Relaxed structures: Ta2Ni2GeSi

Films of Ta2Ni2GeSi were cut with (010) or (110) faces. Each has the bulk's composition, and bare surfaces. Indices refer to the conventional cell of the ordered crystal (Pmc21). The in-plane lattice was held at the bulk's, and all atoms relaxed.

The (110) surface of Ta2Ni2GeSi (Pmc21), 9.8 Å film, relaxed in r2SCAN:
36
Lattice="6.2226 0 0 0 7.9933 0 0 0 21.9457" pbc="T T F"
Ge 1.32 3.703 6.453
Si 1.955 7.688 6.576
Ni 5.176 3.676 6.741
Ni 4.223 7.681 6.671
Ta 3.116 1.995 7.441
Ta 0.187 5.998 7.434
Ta 3.201 5.287 7.742
Ta 0.14 1.307 7.812
Ni 1.045 3.662 8.833
Si 4.91 3.427 8.856
Ge 4.625 7.421 8.855
Ni 2.246 7.745 8.862
Ni 4.171 1.499 9.832
Si 1.862 1.743 9.811
Ge 1.456 5.725 9.793
Ni 5.312 5.394 9.87
Ta 0.211 7.922 10.743
Ta 3.115 3.898 10.77
Ta 0.004 2.979 11.176
Ta 3.322 6.948 11.202
Ni 2.201 1.483 12.076
Si 4.973 5.134 12.135
Ni 1.059 5.378 12.114
Ge 4.567 1.152 12.152
Ni 4.156 3.215 13.113
Si 1.798 3.449 13.089
Ni 5.357 7.125 13.083
Ge 1.514 7.449 13.091
Ta 3.251 5.57 14.134
Ta 0.09 1.589 14.203
Ta 3.299 0.879 14.512
Ta 0.005 4.882 14.505
Ni 2.064 3.2 15.204
Ni 1.112 7.19 15.275
Si 5.066 7.182 15.37
Ge 4.431 3.174 15.493

The (110) surface of Ta2Ni2GeSi (Pmc21), 9.8 Å film, relaxed in PBEsol:
36
Lattice="6.1918 0 0 0 7.9719 0 0 0 21.9457" pbc="T T F"
Ge 1.306 3.69 6.462
Si 1.961 7.668 6.585
Ni 5.13 3.688 6.735
Ni 4.241 7.7 6.667
Ta 0.192 5.98 7.449
Ta 3.1 1.993 7.458
Ta 0.127 1.288 7.816
Ta 3.187 5.264 7.761
Ni 1.046 3.652 8.834
Si 4.892 3.41 8.858
Ge 4.594 7.389 8.857
Ni 2.225 7.721 8.865
Ni 4.156 1.484 9.841
Si 1.845 1.737 9.811
Ge 1.448 5.707 9.796
Ni 5.279 5.375 9.878
Ta 0.206 7.894 10.742
Ta 3.097 3.881 10.766
Ta 0.002 2.977 11.18
Ta 3.302 6.936 11.203
Ge 4.544 1.151 12.149
Ni 2.183 1.483 12.068
Si 4.941 5.122 12.135
Ni 1.06 5.374 12.105
Ni 4.142 3.207 13.111
Si 1.796 3.449 13.088
Ni 5.321 7.109 13.08
Ge 1.498 7.441 13.088
Ta 3.223 5.57 14.13
Ta 0.091 1.595 14.185
Ta 3.287 0.879 14.497
Ta 0.004 4.866 14.488
Ni 2.034 3.17 15.211
Ni 1.145 7.131 15.279
Si 5.057 7.162 15.361
Ge 4.402 3.168 15.484
